Relaxed point defects in NdAsO4 (P21/c)

Each is one defect in a periodic cell, named by the atoms that it adds and removes. Nearby atoms may have rearranged, and its site needn't be the most stable one. Unless it was free, the lattice is the bulk crystal's, which may come from another functional.

Nd in place of one O atom (As12Nd13O47, charge -1), loosely relaxed in r2SCAN:
72
Lattice="-6.6911 7.1266 0.0119 -1.789 -7.1266 -6.6937 -4.9021 -7.1266 6.7056" pbc="T T T"
O -6.244 -2.931 -6.344
As -7.38 -2.24 -5.172
O -4.144 -7.117 -4.979
Nd -1.84 -6.181 -4.908
As -5.407 -6.055 -4.569
O -4.592 -4.684 -4.02
O -6.064 -2.112 -4.034
O -8.239 -1.14 -3.871
O -6.615 -6.356 -3.39
O -6.405 0.836 -3.367
O -3.835 -2.525 -2.664
O -2.161 -5.432 -2.572
As -3.462 -8.557 -2.526
O -8.956 -5.076 -2.402
O -4.395 -7.06 -2.077
As -3.078 -1.128 -2.101
Nd -6.661 -1.112 -1.959
O -6.678 3.559 -1.879
O -6.824 -10.646 -1.766
Nd -6.674 -8.213 -1.847
O -4.317 -0.027 -1.787
Nd -4.372 -4.602 -1.594
O -6.661 -3.628 -1.52
O -4.539 -9.44 -1.38
Nd -11.219 -4.673 -1.359
As -7.792 2.359 -1.426
O -8.888 -1.194 -1.283
Nd -4.49 2.401 -1.264
As -7.937 -4.678 -1.13
O -1.993 -1.327 -0.822
O -8.795 -8.676 -0.684
O -6.803 1.198 -0.659
O -7.421 -6.152 -0.493
O -2.241 -4.196 -0.311
O -8.925 -11.569 -0.054
O -9.01 -3.926 -0.025
O -4.427 -2.664 0
Nd -3.901 -7.669 0.266
O -4.989 -5.821 0.303
O -6.378 5.968 0.392
O -6.262 -8.487 0.615
O -11.175 -5.774 0.83
O -6.69 -1.281 0.785
O -4.672 1.279 0.823
As -5.54 -10.079 1.079
As -5.475 -2.386 1.288
Nd -2.164 -2.378 1.298
Nd -8.992 -9.722 1.532
O -9.11 0.578 1.639
O -6.727 3.579 1.659
O -9.006 -7.27 1.844
O -6.446 -3.698 1.806
Nd -6.75 -6.143 1.87
O -6.809 -10.793 2.001
As -3.597 -5.149 2.038
Nd -8.56 -2.648 1.973
Nd -6.888 1.242 2.007
As -10.144 -6.061 2.133
O -10.93 -2.173 2.119
O -4.406 -1.87 2.499
O -9.182 -4.765 2.666
O -4.608 -6.182 3.096
O -9.115 2.845 3.072
O -6.793 -7.913 3.421
O -7.147 -0.948 3.437
O -7.195 -5.206 4.175
O -9.098 -2.508 4.31
Nd -11.42 -1.094 4.681
As -8.124 -1.191 4.823
O -9.258 0.017 5.051
As -6.08 -4.772 5.353
O -4.984 -5.955 5.921

Nd in place of one O atom (As12Nd13O47, charge +2, atomic moments summing to 0.8 μB), loosely relaxed in r2SCAN:
72
Lattice="-6.6911 7.1266 0.0119 -1.789 -7.1266 -6.6937 -4.9021 -7.1266 6.7056" pbc="T T T"
O -8.304 -1.191 -6.018
As -7.287 -2.405 -5.358
O -4.171 -7.123 -4.911
Nd -1.945 -6.124 -4.838
As -5.395 -5.979 -4.627
O -6.271 -1.952 -4.095
O -4.583 -4.624 -4.017
O -6.568 -6.419 -3.471
O -6.542 0.748 -3.415
O -8.793 -1.061 -3.271
O -4.042 -2.462 -2.667
O -2.227 -5.349 -2.561
O -8.82 -5.359 -2.314
O -4.323 -9.54 -2.105
As -3.15 -1.126 -2.117
Nd -6.699 -8.327 -2.038
As -9.912 -1.142 -2.033
O -6.642 3.529 -1.888
O -6.681 -10.741 -1.81
O -4.362 -6.99 -1.797
Nd -6.527 -1.085 -1.824
O -4.352 0.027 -1.817
O -6.695 -3.527 -1.619
Nd -4.357 -4.479 -1.533
Nd -11.025 -4.74 -1.368
As -7.795 2.37 -1.428
Nd -4.424 2.441 -1.378
As -7.753 -4.76 -1.15
O -2.028 -1.326 -0.874
O -8.786 -8.603 -0.772
O -6.878 1.148 -0.679
O -9.04 -1.218 -0.561
O -6.737 -5.981 -0.491
O -2.209 -4.104 -0.336
O -4.475 -2.555 -0.087
O -8.835 -11.522 -0.028
O -8.892 -4.196 0.001
O -4.354 4.289 0.165
O -6.354 -8.647 0.391
Nd -4.383 -7.426 0.563
O -11.302 -5.66 0.833
O -6.591 -1.165 0.771
O -4.638 1.413 0.763
As -5.525 -10.183 0.873
O -4.344 -5.16 0.981
As -5.481 -2.38 1.256
Nd -2.132 -2.379 1.289
Nd -8.902 -9.639 1.512
O -9.122 -7.192 1.711
O -6.563 -3.615 1.711
O -6.634 3.513 1.655
Nd -8.636 -2.439 1.756
O -6.767 -10.85 1.858
O -11.007 -2.266 1.944
O -9.17 0.2 1.918
Nd -6.871 1.14 1.944
Nd -7.072 -5.939 2.032
As -10.272 -6.02 2.118
As -3.499 -5.55 2.483
O -4.358 -2.058 2.469
O -8.844 2.708 2.616
O -9.265 -4.765 2.699
O -4.922 -6.7 2.866
O -6.99 -7.984 3.294
O -7.091 -0.978 3.37
O -7.155 -5.148 4.217
O -9.124 -2.463 4.167
Nd -11.487 -1.159 4.662
As -8.131 -1.183 4.721
O -9.298 0.009 4.992
As -5.998 -4.785 5.395
O -4.985 -6.058 5.88

Nd in place of one O atom (As12Nd13O47, charge +4, atomic moments summing to 0.8 μB), loosely relaxed in r2SCAN:
72
Lattice="-6.6911 7.1266 0.0119 -1.789 -7.1266 -6.6937 -4.9021 -7.1266 6.7056" pbc="T T T"
O -6.134 -2.598 -6.415
O -8.097 -0.971 -5.958
As -7.386 -2.372 -5.233
O -4.32 -7.176 -4.989
Nd -2.264 -5.93 -4.729
As -5.448 -5.969 -4.61
O -4.455 -4.71 -4.006
O -6.317 -1.898 -4.005
O -6.575 -6.332 -3.421
O -8.554 -0.581 -3.119
O -3.986 -9.458 -2.821
O -8.901 -5.101 -2.634
O -2.176 -4.939 -2.599
O -4.143 -2.442 -2.512
As -9.778 -1.091 -2.058
As -3.145 -1.162 -2.016
Nd -6.539 -8.158 -1.86
Nd -11.107 -4.389 -1.843
O -6.701 -10.56 -1.71
O -4.282 -7.083 -1.707
Nd -6.588 -1.266 -1.655
O -4.306 0.093 -1.747
O -6.547 3.576 -1.575
O -6.778 -3.624 -1.485
Nd -4.407 -4.66 -1.409
As -7.926 -4.854 -1.277
As -7.772 2.418 -1.327
Nd -4.147 2.637 -1.255
O -8.835 -1.698 -0.794
O -2.041 -1.413 -0.769
O -6.898 1.04 -0.848
O -8.987 -8.366 -0.744
O -6.981 -6.109 -0.652
O -6.394 -12.956 -0.591
O -9.202 -4.659 -0.114
O -2.204 -4.35 -0.116
O -8.717 -11.509 0.061
O -11.205 -2.923 0.065
O -4.555 -2.804 0.132
Nd -10.843 -7.096 0.309
O -6.58 -8.308 0.7
O -4.669 -5.688 0.739
O -6.58 -1.164 0.769
O -4.675 1.614 0.814
As -5.604 -9.579 1.258
Nd -9.078 -2.623 1.414
As -5.654 -2.45 1.396
Nd -2.437 -2.49 1.396
O -6.735 -10.74 1.706
Nd -8.848 -9.662 1.699
O -6.817 -3.649 1.713
O -9.098 -0.131 1.68
O -6.793 3.615 1.669
Nd -6.904 1.094 1.812
O -9.153 -7.187 1.932
Nd -6.806 -6.068 1.929
As -3.573 -6.068 1.96
O -11.474 -5.741 2.052
O -11.194 -2.086 2.5
O -9.338 2.397 2.498
O -4.537 -2.103 2.605
As -10.08 -6.143 3.005
O -9.1 -4.769 2.988
O -4.704 -6.397 3.194
O -6.979 -8.06 3.386
O -6.806 -0.816 3.358
O -8.992 -2.431 4.046
O -6.915 -5.356 4.378
As -8.015 -1.127 4.45
Nd -11.542 -1.188 4.634
O -9.205 0.113 4.71
As -5.819 -4.753 5.499

Nd in place of one As atom (As11Nd13O48, charge -2), loosely relaxed in r2SCAN:
72
Lattice="-6.6911 7.1266 0.0119 -1.789 -7.1266 -6.6937 -4.9021 -7.1266 6.7056" pbc="T T T"
O -8.307 -1.118 -5.904
As -7.338 -2.392 -5.324
O -4.295 -7.241 -4.996
Nd -2.129 -6.115 -4.727
As -5.458 -6.08 -4.571
O -6.25 -2.034 -4.093
O -4.58 -4.788 -3.929
O -6.564 0.779 -3.648
O -6.61 -6.56 -3.425
O -8.711 -0.744 -3.022
O -10.334 -2.692 -2.902
O -4.007 -2.534 -2.581
O -2.25 -5.125 -2.533
O -8.821 -5.185 -2.439
As -3.118 -1.216 -2.003
As -9.899 -1.389 -1.853
Nd -6.622 -1.054 -1.93
O -6.755 3.702 -1.901
O -4.304 -7.176 -1.85
O -4.288 -0.011 -1.753
Nd -11.163 -4.591 -1.747
O -6.753 -10.723 -1.557
Nd -6.486 -8.245 -1.582
O -6.615 -3.516 -1.623
Nd -4.39 -4.768 -1.382
As -7.801 2.457 -1.383
Nd -4.487 2.471 -1.435
As -7.79 -4.672 -1.204
O -6.72 1.251 -0.847
O -8.778 -8.521 -0.748
O -8.626 -1.609 -0.723
O -2.059 -1.503 -0.727
O -4.467 -9.446 -0.647
O -6.771 -5.924 -0.642
O -2.158 -4.319 -0.124
O -8.886 -4.232 0.008
O -4.505 4.346 0.109
O -4.345 -2.939 0.222
O -11.452 -5.222 0.695
O -6.751 -8.317 0.801
O -4.559 -5.901 0.843
O -6.364 -1.192 0.786
O -4.675 1.483 0.832
O -8.812 0.06 1.312
As -5.439 -2.482 1.427
Nd -5.295 -9.863 1.471
Nd -8.864 -9.608 1.456
Nd -2.241 -2.554 1.473
Nd -8.574 -2.267 1.572
O -7.129 -10.984 1.708
O -9.107 -6.805 1.654
O -6.607 -3.675 1.737
O -6.689 3.52 1.669
Nd -6.701 -6.2 1.875
As -10.362 -5.715 1.927
Nd -6.863 1.13 1.949
As -3.51 -6.379 2.11
O -10.647 -1.056 2.495
O -9.805 -4.252 2.612
O -9.183 2.143 2.588
O -4.404 -2.165 2.717
O -7.154 -0.906 3.335
O -6.838 -8.003 3.5
O -4.615 -6.034 3.481
O -7.224 -5.156 4.098
O -9.031 -2.495 4.226
As -8.102 -1.171 4.719
Nd -11.437 -0.934 4.903
O -9.212 0.061 5.082
As -6.164 -4.769 5.374
O -5.389 -6.101 6.083
O -7.335 -4.237 6.482

Nd in place of one As atom (As11Nd13O48, charge -1, atomic moments summing to 0.9 μB), loosely relaxed in r2SCAN:
72
Lattice="-6.6911 7.1266 0.0119 -1.789 -7.1266 -6.6937 -4.9021 -7.1266 6.7056" pbc="T T T"
O -8.331 -1.127 -5.895
As -7.347 -2.401 -5.344
O -4.286 -7.231 -4.999
Nd -2.137 -6.071 -4.811
As -5.445 -6.066 -4.58
O -6.275 -2.046 -4.097
O -4.566 -4.774 -3.936
O -6.6 0.742 -3.657
O -6.599 -6.523 -3.423
O -8.802 -0.784 -3.055
O -10.187 -2.622 -2.917
O -4.03 -2.522 -2.563
O -2.247 -5.363 -2.512
O -8.845 -5.171 -2.419
As -3.111 -1.208 -2.015
O -6.802 3.656 -2.007
Nd -6.548 -1.075 -1.909
O -4.35 -7.172 -1.824
Nd -11.197 -4.641 -1.79
O -4.287 -0.005 -1.768
As -9.984 -1.387 -1.719
Nd -6.58 -8.209 -1.62
O -6.625 -3.494 -1.627
O -6.748 -10.699 -1.535
Nd -4.4 -4.771 -1.384
As -7.802 2.401 -1.428
Nd -4.479 2.467 -1.449
As -7.808 -4.638 -1.196
O -6.702 1.243 -0.835
O -4.463 -9.47 -0.702
O -8.804 -8.563 -0.709
O -8.623 -1.478 -0.697
O -2.053 -1.476 -0.737
O -6.8 -5.902 -0.639
O -2.178 -4.293 -0.21
O -8.87 -4.156 0.025
O -4.53 4.354 0.072
O -4.345 -2.944 0.225
O -11.446 -5.206 0.699
O -6.725 -8.316 0.771
O -4.558 -5.912 0.843
O -6.352 -1.199 0.808
O -4.664 1.487 0.823
Nd -2.234 -2.554 1.431
As -5.418 -2.486 1.448
O -8.787 0.058 1.391
Nd -5.293 -9.849 1.463
Nd -8.88 -9.61 1.477
O -9.135 -6.846 1.647
Nd -8.558 -2.277 1.623
O -6.696 3.511 1.653
O -7.11 -10.949 1.777
O -6.586 -3.672 1.77
Nd -6.721 -6.201 1.857
As -10.377 -5.74 1.936
Nd -6.837 1.143 1.959
As -3.51 -6.37 2.114
O -10.671 -1.055 2.484
O -9.77 -4.309 2.64
O -9.194 2.196 2.553
O -4.368 -2.164 2.73
O -7.089 -0.893 3.407
O -6.846 -8.01 3.474
O -4.565 -6.023 3.512
O -7.208 -5.148 4.098
O -9.026 -2.486 4.199
As -8.102 -1.177 4.743
Nd -11.438 -0.96 4.886
O -9.212 0.053 5.106
As -6.154 -4.759 5.373
O -5.345 -6.086 6.057
O -7.314 -4.27 6.513

As in place of one O atom (As13Nd12O47, charge +1), loosely relaxed in r2SCAN:
72
Lattice="-6.6911 7.1266 0.0119 -1.789 -7.1266 -6.6937 -4.9021 -7.1266 6.7056" pbc="T T T"
O -8.387 -1.169 -5.922
As -7.392 -2.428 -5.353
O -4.156 -7.122 -4.943
Nd -1.898 -6.088 -4.801
As -5.332 -5.95 -4.582
O -6.315 -2.074 -4.108
O -4.432 -4.619 -4.021
O -6.442 0.775 -3.464
O -6.429 -6.513 -3.41
O -8.577 -0.73 -3.13
O -4.131 -2.113 -2.767
O -3.948 -9.519 -2.631
O -8.806 -5.069 -2.592
O -2.061 -4.984 -2.603
As -3.097 -0.966 -2.025
Nd -6.856 -8.44 -1.89
As -9.664 -1.168 -1.878
Nd -6.466 -1.087 -1.89
O -6.6 -10.786 -1.559
Nd -4.071 -4.112 -1.609
O -6.508 -3.647 -1.593
O -4.236 0.17 -1.554
O -6.56 3.601 -1.598
Nd -10.972 -4.582 -1.481
Nd -4.361 2.545 -1.427
As -7.752 -4.761 -1.3
As -7.707 2.402 -1.289
As -4.688 -6.809 -1.141
O -2.097 -1.647 -0.853
O -8.938 -8.618 -0.798
O -8.527 -1.776 -0.766
O -6.822 1.082 -0.714
O -7.061 -6.161 -0.635
O -8.948 -11.449 -0.119
O -8.921 -4.359 -0.119
O -2.137 -4.321 -0.092
O -4.475 4.385 0.112
O -11.147 -2.814 0.152
O -4.354 -2.707 0.19
O -4.48 -5.801 0.493
O -11.319 -5.646 0.74
O -6.388 -1.057 0.748
O -6.686 -8.368 0.769
O -4.616 1.603 0.879
As -5.638 -9.595 1.319
As -5.553 -2.394 1.347
Nd -9.03 -9.591 1.421
Nd -9.016 -2.546 1.475
Nd -2.241 -2.442 1.512
O -6.766 -10.812 1.644
O -6.718 -3.606 1.557
O -9.062 -0.09 1.623
O -9.09 -7.17 1.713
O -6.744 3.497 1.672
Nd -6.946 -6.02 1.847
Nd -6.781 1.077 1.882
As -10.25 -5.972 2.009
As -3.513 -6.036 1.959
O -9.281 -4.701 2.599
O -11.271 -2.062 2.579
O -9.351 2.422 2.564
O -4.528 -2.187 2.668
O -4.762 -6.357 3.034
O -7.014 -0.818 3.407
O -6.843 -7.719 3.519
O -7.092 -4.981 4.085
O -9.112 -2.407 4.058
As -8.175 -1.114 4.612
Nd -11.465 -1.119 4.794
O -9.295 0.12 4.871
As -6.04 -4.801 5.392
O -5.24 -6.167 5.973

As in place of one O atom (As13Nd12O47, charge +3), loosely relaxed in r2SCAN:
72
Lattice="-6.6911 7.1266 0.0119 -1.789 -7.1266 -6.6937 -4.9021 -7.1266 6.7056" pbc="T T T"
O -8.346 -1.164 -6.014
As -7.4 -2.422 -5.363
O -4.153 -7.15 -4.928
Nd -1.946 -6.048 -4.85
As -5.343 -5.983 -4.657
O -4.471 -4.657 -4.058
O -6.342 -2.019 -4.112
O -6.463 -6.345 -3.422
O -6.49 0.787 -3.434
O -8.745 -0.884 -3.335
O -4.08 -2.417 -2.664
O -2.218 -5.217 -2.572
O -8.928 -5.161 -2.502
O -4.176 -9.58 -2.379
As -9.745 -1.25 -2.058
As -3.116 -1.127 -2.109
Nd -6.711 -8.255 -2.031
Nd -6.483 -1.079 -1.878
O -4.282 0.046 -1.763
O -6.692 -3.52 -1.655
O -6.682 3.537 -1.695
O -6.651 -10.649 -1.614
O -4.283 -7.126 -1.557
Nd -4.395 -4.518 -1.596
Nd -11.117 -4.721 -1.4
Nd -4.406 2.453 -1.433
As -7.869 -4.677 -1.265
As -7.83 2.346 -1.324
O -2.054 -1.48 -0.851
O -8.754 -8.636 -0.75
O -8.701 -1.417 -0.756
O -6.881 1.092 -0.679
O -6.976 -5.97 -0.607
O -2.289 -4.322 -0.166
O -8.931 -11.508 -0.068
O -9.026 -4.123 -0.12
O -4.429 -2.819 0.066
O -4.473 4.268 0.15
As -4.328 -7.629 0.27
O -6.019 -8.172 0.43
O -4.543 -5.84 0.732
O -6.542 -1.177 0.747
O -11.319 -5.526 0.847
O -4.62 1.423 0.767
As -5.377 -10.041 1.105
As -5.512 -2.412 1.295
Nd -2.236 -2.417 1.334
Nd -9.082 -9.65 1.49
O -6.84 -10.658 1.718
O -9.126 -7.191 1.69
O -6.604 -3.65 1.7
Nd -8.727 -2.438 1.658
O -6.769 3.509 1.685
O -9.008 0.111 1.87
Nd -6.745 1.09 1.902
Nd -6.991 -6.005 1.964
As -10.246 -5.979 2.079
As -3.503 -5.87 2.207
O -11.12 -2.234 2.395
O -4.432 -1.967 2.504
O -9.205 -4.738 2.62
O -2.788 -4.456 2.687
O -4.733 -6.364 3.227
O -6.894 -7.915 3.371
O -7.011 -0.904 3.412
O -9.053 -2.453 4.148
O -7.09 -5.07 4.154
As -8.084 -1.176 4.723
Nd -11.459 -1.191 4.757
O -9.24 0.024 5.016
As -6.013 -4.737 5.409
O -5.026 -6.007 5.964

As in place of one O atom (As13Nd12O47, charge +5), loosely relaxed in r2SCAN:
72
Lattice="-6.6911 7.1266 0.0119 -1.789 -7.1266 -6.6937 -4.9021 -7.1266 6.7056" pbc="T T T"
O -8.376 -1.17 -5.948
As -7.444 -2.449 -5.307
Nd -1.874 -6.012 -4.847
O -4.088 -7.222 -4.682
As -5.334 -6.059 -4.616
O -4.53 -4.67 -4.081
O -6.329 -2.026 -4.117
O -6.456 0.823 -3.456
O -6.511 -6.375 -3.419
O -8.563 -0.879 -3.316
O -3.966 -2.532 -2.739
O -4.121 -9.559 -2.56
O -2.235 -5.299 -2.555
O -8.905 -5.195 -2.489
As -9.835 -1.109 -2.285
As -3.089 -1.254 -2.106
Nd -6.698 -8.269 -1.966
O -4.208 -0.014 -1.968
Nd -6.484 -1.026 -1.881
O -6.729 3.57 -1.79
O -6.717 -3.439 -1.689
O -6.606 -10.669 -1.632
O -4.354 -7.101 -1.639
Nd -4.456 -4.546 -1.605
Nd -11.073 -4.703 -1.412
As -7.837 2.365 -1.353
Nd -4.397 2.394 -1.438
As -7.852 -4.633 -1.288
O -8.762 -8.601 -0.769
O -2.022 -1.378 -0.832
O -9.01 -1.081 -0.74
O -6.833 1.151 -0.686
O -6.911 -5.883 -0.608
O -2.293 -4.28 -0.206
O -9.01 -4.01 -0.17
O -8.924 -11.496 -0.12
O -4.437 -2.733 -0.01
O -4.589 4.259 0.123
As -3.916 -7.673 0.197
O -6.348 -8.19 0.723
O -4.409 -5.889 0.667
O -6.639 -1.228 0.697
O -4.555 1.245 0.735
O -11.258 -5.466 0.817
As -5.525 -2.397 1.242
Nd -9.2 -9.678 1.399
Nd -2.279 -2.465 1.355
O -9.1 -7.197 1.679
O -6.546 -3.695 1.652
O -9.177 -0.047 1.664
O -6.797 3.481 1.729
O -6.908 -10.647 1.795
Nd -8.676 -2.579 1.773
Nd -6.958 -6.013 1.886
Nd -6.736 1.062 1.885
As -6.003 -9.271 1.991
As -10.212 -5.968 2.049
As -3.547 -5.921 2.212
O -11.091 -2.202 2.438
O -4.47 -1.975 2.481
O -9.145 -4.76 2.623
O -9.337 2.508 2.691
O -4.764 -6.411 3.233
O -6.721 -8.195 3.307
O -7.039 -0.944 3.346
O -7.04 -5.189 4.149
O -9.051 -2.471 4.201
As -8.068 -1.167 4.69
O -9.205 0.062 4.942
Nd -11.312 -1.156 5.006
As -5.978 -4.755 5.39
O -4.986 -5.999 6.003

As in place of one O atom (As13Nd12O47, charge +7), loosely relaxed in r2SCAN:
72
Lattice="-6.6911 7.1266 0.0119 -1.789 -7.1266 -6.6937 -4.9021 -7.1266 6.7056" pbc="T T T"
O -8.469 -1.152 -5.744
As -7.481 -2.458 -5.241
O -4.093 -7.208 -4.82
Nd -1.942 -5.96 -4.825
As -5.304 -6.027 -4.682
O -4.413 -4.677 -4.162
O -6.356 -2.169 -4.039
O -6.511 0.715 -3.485
O -6.433 -6.335 -3.44
O -4.02 -2.43 -2.82
O -8.517 -0.843 -2.819
O -4.255 -9.543 -2.715
O -2.176 -5.028 -2.664
O -8.879 -5.156 -2.495
As -3.026 -1.201 -2.259
Nd -6.664 -8.319 -2.131
As -9.884 -1.325 -2.079
O -4.08 0.073 -2.037
Nd -6.278 -1.079 -1.874
O -6.537 -10.708 -1.698
Nd -4.404 -4.467 -1.704
O -6.673 -3.514 -1.607
O -6.629 3.499 -1.587
O -4.223 -7.059 -1.483
Nd -4.311 2.457 -1.437
As -7.769 -4.763 -1.28
Nd -11.017 -4.715 -1.326
As -7.836 2.343 -1.323
O -1.908 -1.473 -1.065
O -8.627 -8.608 -0.806
O -6.853 -6.073 -0.676
O -7.029 0.99 -0.675
O -9.793 -1.709 -0.324
O -8.894 -11.445 -0.158
O -2.361 -4.335 -0.211
O -4.487 -2.591 -0.158
O -8.853 -4.274 -0.026
O -4.653 4.456 0.098
As -4.084 -7.436 0.254
O -5.612 -8.228 0.588
O -6.753 -1.252 0.651
O -4.579 1.345 0.715
O -4.584 -5.771 0.756
O -11.329 -5.234 0.923
As -5.56 -2.371 1.14
Nd -2.299 -2.43 1.242
Nd -9.229 -9.633 1.364
O -6.861 -10.501 1.495
O -9.209 -7.133 1.545
O -9.542 -0.132 1.549
O -6.498 -3.688 1.647
O -6.847 3.463 1.687
Nd -7.113 -5.914 1.844
Nd -8.666 -2.625 1.799
Nd -6.712 1.097 1.867
As -5.859 -9.321 2.042
As -10.287 -5.928 2.063
As -3.688 -5.853 2.323
O -4.477 -1.926 2.345
O -9.193 -4.77 2.709
O -11.047 -2.267 2.705
O -9.272 2.422 2.7
O -6.879 -8.16 2.938
O -4.834 -6.463 3.329
O -7.055 -0.882 3.299
O -7.005 -5.14 4.115
O -8.973 -2.432 4.235
As -7.985 -1.129 4.71
O -9.12 0.086 5.038
Nd -11.148 -1.22 5.195
As -5.935 -4.756 5.369
O -4.983 -6.006 6.039

As in place of one O atom (As13Nd12O47, charge -1), loosely relaxed in r2SCAN:
72
Lattice="-6.6911 7.1266 0.0119 -1.789 -7.1266 -6.6937 -4.9021 -7.1266 6.7056" pbc="T T T"
O -8.271 -1.099 -5.973
As -7.363 -2.402 -5.372
O -4.191 -7.13 -4.972
Nd -1.913 -6.108 -4.793
As -5.369 -5.947 -4.635
O -6.291 -2.095 -4.103
O -4.464 -4.638 -4.03
O -6.451 0.736 -3.452
O -6.474 -6.43 -3.448
O -8.602 -0.793 -3.174
O -3.97 -9.631 -2.691
O -2.119 -4.952 -2.652
O -4.03 -2.239 -2.727
O -8.87 -5.026 -2.581
As -3.079 -1.012 -2.018
Nd -6.641 -8.273 -1.864
As -9.673 -1.298 -1.928
Nd -6.465 -1.108 -1.859
O -6.613 -10.68 -1.608
O -6.58 -3.681 -1.593
O -4.245 0.145 -1.636
O -6.565 3.592 -1.609
Nd -11.068 -4.682 -1.513
Nd -4.277 -4.301 -1.515
Nd -4.354 2.525 -1.46
As -7.83 -4.785 -1.271
As -7.773 2.432 -1.338
O -8.488 -1.951 -0.872
O -8.801 -8.772 -0.809
O -2.028 -1.504 -0.797
As -4.221 -7.027 -0.707
O -6.939 1.092 -0.727
O -7.113 -6.181 -0.647
O -2.209 -4.21 -0.175
O -8.928 -11.537 -0.104
O -9.003 -4.431 -0.086
O -4.49 -2.496 0.015
O -11.195 -2.928 0.133
O -4.431 4.353 0.117
O -6.683 -8.387 0.805
O -11.345 -5.657 0.787
O -6.484 -0.987 0.776
O -4.643 1.586 0.812
O -4.75 -5.019 0.917
As -5.655 -9.647 1.3
As -5.611 -2.338 1.301
Nd -8.994 -9.612 1.442
Nd -9.072 -2.513 1.431
Nd -2.326 -2.492 1.491
O -6.806 -10.852 1.595
O -6.841 -3.483 1.567
O -6.755 3.556 1.628
O -9.084 -7.175 1.7
As -3.562 -6.013 1.77
O -8.992 -0.107 1.803
Nd -6.822 -5.972 1.856
Nd -6.887 1.116 1.914
As -10.246 -5.99 2.025
O -9.249 2.34 2.503
O -9.319 -4.698 2.635
O -11.293 -2.199 2.587
O -4.534 -2.157 2.589
O -4.675 -6.501 2.982
O -6.835 -7.714 3.525
O -6.893 -0.717 3.516
O -9.017 -2.415 4.025
O -7.062 -4.951 4.073
As -8.061 -1.162 4.654
Nd -11.421 -1.088 4.742
O -9.203 0.02 5.048
As -6.003 -4.733 5.369
O -5.071 -6.056 5.871

As in place of one O atom (As13Nd12O47, charge -3), loosely relaxed in r2SCAN:
72
Lattice="-6.6911 7.1266 0.0119 -1.789 -7.1266 -6.6937 -4.9021 -7.1266 6.7056" pbc="T T T"
O -8.204 -1.14 -6.003
As -7.329 -2.432 -5.329
O -4.173 -7.121 -4.988
Nd -1.878 -6.133 -4.8
As -5.378 -5.962 -4.687
O -4.542 -4.613 -4.077
O -6.24 -2.069 -4.085
O -6.504 -6.469 -3.527
O -6.453 0.702 -3.412
O -8.651 -0.899 -3.331
O -3.812 -2.276 -2.84
O -4.081 -9.622 -2.712
O -2.134 -5.025 -2.654
O -8.887 -5.108 -2.595
As -3.012 -0.988 -2.062
Nd -6.561 -8.351 -1.968
As -9.741 -1.251 -2.039
Nd -6.466 -1.151 -1.752
O -4.216 0.161 -1.787
O -6.641 -3.71 -1.705
O -6.614 -10.725 -1.609
Nd -11.075 -4.706 -1.561
Nd -4.317 -4.228 -1.567
O -6.586 3.53 -1.626
Nd -4.339 2.535 -1.477
As -7.836 -4.844 -1.301
As -7.815 2.397 -1.331
O -8.575 -1.978 -1.003
O -8.744 -8.821 -0.812
As -4.224 -6.979 -0.779
O -1.982 -1.435 -0.8
O -7.111 -6.233 -0.673
O -7.056 1.035 -0.657
O -4.633 -2.216 -0.299
O -2.253 -4.137 -0.219
O -8.917 -11.519 -0.074
O -8.97 -4.447 -0.098
O -11.193 -2.979 0.139
O -4.396 4.293 0.169
O -5.16 -4.368 0.727
O -4.648 1.479 0.726
O -6.661 -8.382 0.787
O -11.325 -5.693 0.819
O -6.684 -1.286 0.761
As -5.644 -2.687 1.144
As -5.617 -9.616 1.302
Nd -8.942 -9.589 1.43
Nd -9.009 -2.42 1.379
Nd -2.331 -2.497 1.486
O -6.751 -10.829 1.663
O -9.023 -7.116 1.742
O -6.712 3.511 1.653
As -3.537 -6.028 1.942
Nd -6.752 -5.858 1.876
O -7.03 -3.468 1.939
Nd -6.893 0.988 1.912
As -10.237 -5.981 2.08
O -8.979 -0.168 2.109
O -4.536 -2.218 2.384
O -9.135 2.379 2.526
O -11.26 -2.042 2.561
O -9.406 -4.633 2.683
O -4.505 -6.169 3.437
O -6.726 -7.651 3.525
O -6.831 -0.748 3.555
O -7.078 -5.025 4.15
O -9.044 -2.398 4.104
As -8.016 -1.177 4.675
Nd -11.354 -1.042 4.787
O -9.109 0.008 5.174
As -5.993 -4.773 5.415
O -5.109 -6.074 6.044
